Relaxed point defects in NbSi2 (P6222)

Each is one defect in a periodic cell, named by the atoms that it adds and removes. Nearby atoms may have rearranged, and its site needn't be the most stable one. Unless it was free, the lattice is the bulk crystal's, which may come from another functional.

Os in place of one Nb atom (Nb23OsSi48), relaxed in r2SCAN:
72
Lattice="4.7955 8.3061 0 4.7955 -8.3061 0 0 0 -13.1587" pbc="T T T"
Nb 4.796 4.153 -13.153
Si 4.807 -6.979 -13.146
Si 4.784 -1.327 -13.146
Nb 5.984 -6.219 -10.969
Si 3.55 -4.817 -10.963
Si 6.041 -3.489 -10.963
Nb 3.607 -2.087 -10.969
Si 5.933 -0.66 -10.965
Si 1.165 -0.636 -10.981
Si 3.631 0.636 -10.981
Si 8.453 0.66 -10.965
Nb 5.966 2.067 -10.98
Si 3.536 3.492 -10.968
Si 6.055 4.814 -10.968
Nb 3.625 6.239 -10.98
Nb 3.598 -6.231 -8.775
Si 6.057 -4.814 -8.771
Si 3.534 -3.493 -8.771
Nb 1.202 -2.072 -8.779
Nb 5.993 -2.075 -8.775
Si 3.653 -0.663 -8.771
Si 8.457 -0.661 -8.774
Si 1.143 0.663 -8.771
Si 5.93 0.661 -8.774
Nb 3.593 2.072 -8.779
Si 6.05 3.487 -8.776
Si 3.541 4.819 -8.776
Si 4.798 -6.986 -6.579
Nb 4.796 -4.153 -6.58
Si 2.398 -2.834 -6.579
Si 7.193 -2.833 -6.579
Si 4.793 -1.32 -6.579
Nb 2.398 0 -6.579
Nb 7.193 0 -6.579
Si 4.793 1.32 -6.58
Si 2.398 2.834 -6.579
Si 7.193 2.833 -6.579
Nb 4.796 4.153 -6.579
Si 4.798 6.986 -6.58
Si 3.541 -4.819 -4.383
Si 6.05 -3.487 -4.383
Nb 3.593 -2.072 -4.38
Si 1.143 -0.663 -4.388
Si 5.93 -0.661 -4.385
Si 3.653 0.663 -4.388
Si 8.457 0.661 -4.385
Nb 1.202 2.072 -4.38
Nb 5.993 2.075 -4.384
Si 3.534 3.493 -4.388
Si 6.057 4.814 -4.388
Nb 3.598 6.231 -4.384
Nb 3.625 -6.239 -2.178
Si 6.055 -4.814 -2.191
Si 3.536 -3.492 -2.191
Nb 5.966 -2.067 -2.178
Si 8.453 -0.66 -2.194
Si 3.631 -0.636 -2.177
Si 1.165 0.636 -2.177
Si 5.933 0.66 -2.194
Nb 3.607 2.087 -2.19
Si 6.041 3.489 -2.196
Si 3.55 4.817 -2.196
Nb 5.984 6.219 -2.19
Nb 4.796 -4.153 -0.006
Si 2.398 -2.86 0
Si 7.193 -2.831 0
Os 2.398 0 0
Nb 7.193 0 0
Si 4.784 1.327 -0.013
Si 7.193 2.831 0
Si 2.398 2.86 0
Si 4.807 6.979 -0.013
